Relaxed crystal structures

CaAs2 (I4122), relaxed in r2SCAN:
{"group": "I4_122", "cell": {"a": 8.721, "c": 4.936}, "sites": [["Ca", "4a", 0, 0, 0], ["As", "8f", 0.4239, 0.25, 0.125]]}

CaP2 (I4122), relaxed in r2SCAN:
{"group": "I4_122", "cell": {"a": 8.573, "c": 4.635}, "sites": [["Ca", "4a", 0, 0, 0], ["P", "8f", 0.4068, 0.25, 0.125]]}

BeAs2 (I4122), relaxed in r2SCAN:
{"group": "I4_122", "cell": {"a": 7.303, "c": 4.077}, "sites": [["Be", "4a", 0, 0, 0], ["As", "8f", 0.462, 0.25, 0.125]]}
